Relaxed structures: I41/amd Sn(110) on P63/mmc Ru(10-11)

3 cells of Sn(110) on 3 of Ru(10-11), with [1-1-3] along [1-10-1]; the film is strained by +1.8% and −1.9% in the plane and +0.3% along its normal. The learned potential PET-MAD placed the film on the substrate, for up to three pairs of terminations. DFT then relaxed up to 6 Å on each side of the interface, with the rest of the substrate held and the rest of the film rigid, and the same atoms of each slab alone.

The interface (Ru36Sn18), relaxed in r2SCAN+rVV10:
54
Lattice="-4.0487 -4.8653 0 4.0487 -4.8653 0 0 0 35.84" pbc="T T F"
Ru -2.7 -5.038 6.525
Ru -0.001 -5.038 6.525
Ru 2.698 -5.038 6.525
Ru -1.35 -7.259 6.81
Ru 1.35 -7.259 6.81
Ru 0 -2.393 6.81
Ru -0.002 -8.813 8.481
Ru -1.352 -3.947 8.481
Ru 1.348 -3.947 8.481
Ru -2.7 -6.187 8.786
Ru 0 -6.187 8.786
Ru 2.699 -6.187 8.786
Ru -1.35 -7.674 10.535
Ru 1.349 -7.674 10.535
Ru -0.001 -2.808 10.535
Ru -1.35 -5.054 10.872
Ru 1.349 -5.054 10.872
Ru -0.001 -0.188 10.872
Ru 0.001 -6.55 12.566
Ru -1.348 -1.696 12.572
Ru 1.345 -1.694 12.577
Ru -2.703 -3.935 12.9
Ru -0.004 -3.938 12.896
Ru 2.705 -3.942 12.907
Ru -1.362 -5.412 14.597
Ru 1.35 -5.397 14.605
Ru 0.006 -0.542 14.643
Ru 0.001 -7.682 14.974
Ru -1.347 -2.796 14.991
Ru 1.364 -2.807 14.983
Ru -0.022 -4.362 16.582
Ru -2.696 -4.331 16.643
Ru 2.705 -4.343 16.686
Ru -1.345 -6.575 16.917
Ru 1.382 -6.547 16.923
Ru 0.002 -1.725 16.983
Sn 0.105 -7.883 18.811
Sn 1.002 -3.567 18.809
Sn -2.207 -5.426 19.118
Sn 2.709 -6.235 19.326
Sn -0.879 -3.881 21.293
Sn 2.703 -3.829 21.289
Sn 0.879 -5.634 23.047
Sn 0.876 -2.027 23.054
Sn -3.118 -3.822 23.153
Sn -1.134 -6.244 25.165
Sn 2.915 -4.622 25.165
Sn -1.134 -3 25.165
Sn 0.892 -7.067 27.291
Sn -3.157 -5.445 27.291
Sn 0.892 -3.823 27.291
Sn -1.134 -7.872 29.299
Sn -1.134 -4.629 29.299
Sn -1.134 -1.385 29.299

The strained slab of I41/amd Sn(110) alone (Sn18), relaxed in r2SCAN+rVV10:
18
Lattice="-4.0487 -4.8653 0 4.0487 -4.8653 0 0 0 24" pbc="T T F"
Sn 1.319 -7.753 6.827
Sn -2.731 -6.131 6.828
Sn 1.319 -4.508 6.827
Sn -0.934 -7.85 8.776
Sn -0.934 -4.607 8.775
Sn -0.935 -1.363 8.776
Sn 1.022 -5.889 10.942
Sn -3.026 -4.268 10.941
Sn 1.022 -2.645 10.941
Sn -1.166 -6.247 12.997
Sn 2.883 -4.625 12.997
Sn -1.166 -3.003 12.997
Sn 0.86 -7.07 15.123
Sn -3.189 -5.449 15.123
Sn 0.86 -3.827 15.123
Sn -1.166 -7.876 17.132
Sn 2.883 -6.254 17.132
Sn -1.166 -4.632 17.132
